Relaxed surfaces of LuGaB2O6 (R-3)

Miller indices refer to the conventional cell with roughly a = 4.7 Å, c = 15.2 Å. A slab's termination, or an adsorbate's site, needn't be the most stable one. Unless it was free, the lattice is the bulk crystal's, which may come from another functional.

A (10-14) slab (8 B, 4 Ga, 4 Lu and 24 O atoms), relaxed in r2SCAN:
40
Lattice="4.7278 0 0 0 7.4645 0 0 0 25.4532" pbc="T T F"
O 4.184 6.845 7.738
O 0.948 3.2 7.848
B 0.034 0.417 8.36
O 1.433 0.527 8.427
O 3.449 3.919 8.463
B 0.109 3.949 8.598
Lu 2.441 5.939 8.577
Ga 2.343 2.275 8.695
O 3.999 1.319 9.138
O 0.657 4.872 9.502
O 1.807 2.452 10.541
O 3.158 6.207 10.605
Lu 4.671 1.43 11.274
B 2.393 3.437 11.315
Ga 0.039 5.188 11.319
O 0.999 6.931 11.311
O 3.766 3.487 11.356
B 2.365 6.975 11.44
O 1.63 4.266 12.091
O 2.96 0.417 12.28
O 4.132 5.529 13.174
O 0.734 1.68 13.362
B 4.727 6.436 14.014
Ga 2.325 0.757 14.135
O 3.326 2.459 14.097
B 4.699 2.509 14.138
O 1.365 6.479 14.142
Lu 2.421 4.516 14.179
O 3.934 7.203 14.848
O 0.557 3.494 14.912
O 1.707 1.074 15.951
O 3.093 4.627 16.315
Ga 0.021 3.671 16.758
Lu 4.65 0.007 16.876
B 2.255 1.997 16.855
O 3.642 2.027 16.99
O 0.931 5.418 17.026
B 2.33 5.528 17.093
O 1.416 2.746 17.605
O 2.908 6.566 17.715

A (2-1-16) slab (12 B, 6 Ga, 6 Lu and 36 O atoms), relaxed in r2SCAN:
60
Lattice="7.4645 0 0 -2.9945 7.6217 0 0 0 27.5099" pbc="T T F"
O 2.73 6.883 8.925
B 2.185 5.619 9.15
O 4.784 1.697 9.326
O 2.924 4.523 9.341
O 0.781 5.734 9.335
O 2.206 0.735 9.538
Ga 3.973 0.045 9.646
Lu -0.021 0.293 9.712
O 0.754 2.517 9.81
B 1.988 2.022 10.097
B 5.454 2.198 10.378
O 5.482 3.539 10.696
Lu 0.125 4.28 11.008
Ga 3.729 4.35 11.029
O 4.737 6.156 10.953
O 6.268 1.312 11.105
O 2.789 2.527 11.103
O 1.018 7.459 11.556
O 2.008 5.29 11.738
B -1.933 6.532 12.026
B 1.961 6.607 12.103
O 1.003 0.244 12.411
O -1.049 5.638 12.568
O 0.289 2.885 12.823
Lu 2.953 1.299 12.933
Ga 6.719 1.185 13
O 4.024 4.212 13.018
O 2.83 7.06 13.069
O 5.013 2.09 13.256
B 4.964 3.402 13.621
B 1.025 3.35 13.889
O 0.976 4.662 14.254
O 0.164 7.314 14.441
O 1.964 2.54 14.492
Ga -0.73 5.567 14.51
Lu 3.036 5.453 14.577
O 5.7 3.867 14.687
O -0.426 1.114 14.942
O -2.479 6.508 15.099
B 4.028 0.145 15.407
B 0.457 0.22 15.484
O 3.981 1.462 15.772
O 1.977 6.914 15.954
O 3.2 4.225 16.406
O -0.279 5.44 16.405
Ga 2.26 2.402 16.481
Lu 5.864 2.472 16.502
O 1.252 0.596 16.557
O 0.507 3.214 16.814
B 0.535 4.554 17.132
B 4.001 4.73 17.413
O 5.235 4.235 17.7
Lu -1.455 6.459 17.798
Ga 2.016 6.707 17.864
O 3.782 6.017 17.972
O 5.208 1.018 18.175
O 3.065 2.229 18.169
O 1.205 5.056 18.184
B 3.803 1.133 18.359
O 0.265 7.491 18.585
